Relaxed structures from a DFT study of a free-standing (110) film of 4 cation layers cut from tetragonal (P42/nmc) Hf0.5Zr0.5O2; indexed on a 3.6 × 3.6 × 5.2 Å cell, Hf and Zr in alternate planes, with 2 × (O replaced by 2 F) on each face per 26 Å² cell

They can include metastable forms, forms that only their symmetry keeps from distorting, and reference structures, such as a clean host or a free molecule. Many lattices were held, and may come from another functional. Learned potentials proposed many of the starting structures, and made any amorphous part.

A film (8 F, 4 Hf, 12 O and 4 Zr atoms), relaxed in r2SCAN+rVV10:
28
Lattice="5.0625 0 0 0 5.1806 0 0 0 24.2" pbc="T T F"
F 1.591 3.589 7.012
F 4.136 4.149 7.013
F 1.242 1.154 7.398
F 3.791 1.449 7.405
Hf 0.126 2.754 8.209
Zr 2.658 5.01 8.209
O 0.882 4.444 9.227
O 3.428 3.315 9.252
O 3.327 0.691 9.92
O 0.82 1.899 9.905
Zr 0.107 0.136 10.903
Hf 2.634 2.436 10.913
O 1.357 3.772 11.919
O 3.887 3.965 11.924
O 1.356 1.2 12.273
O 3.889 1.393 12.277
Hf 0.103 2.729 13.283
Zr 2.638 5.029 13.294
O 3.352 3.266 14.293
O 0.795 4.474 14.276
O 0.897 1.849 14.945
O 3.413 0.72 14.971
Zr 0.127 0.155 15.989
Hf 2.658 2.41 15.989
F 1.261 3.717 16.791
F 3.775 4.01 16.802
F 1.602 1.018 17.187
F 4.121 1.573 17.188

A film (8 F, 4 Hf, 12 O and 4 Zr atoms), relaxed in r2SCAN+rVV10:
28
Lattice="5.0625 0 0 0 5.1806 0 0 0 24.5" pbc="T T F"
F 3.549 0.597 7.02
F 4.058 3.161 7.026
F 1.073 0.126 7.552
F 1.428 2.701 7.552
Hf 4.857 1.642 8.26
Zr 2.731 4.232 8.251
O 4.095 0.035 9.369
O 3.499 2.619 9.384
O 0.917 1.608 9.98
O 1.629 4.194 9.994
Hf 2.333 2.537 11.086
Zr 0.187 5.123 11.082
O 3.765 1.296 12.017
O 3.808 3.867 12.02
O 1.277 1.158 12.479
O 1.234 3.73 12.483
Hf 4.865 2.489 13.414
Zr 2.719 5.084 13.418
O 4.159 0.833 14.507
O 3.449 3.419 14.519
O 0.97 2.405 15.114
O 1.564 4.991 15.131
Zr 0.201 0.794 16.249
Hf 2.327 3.384 16.239
F 3.962 2.327 16.948
F 3.605 4.901 16.949
F 1.53 1.864 17.473
F 1.02 4.428 17.48
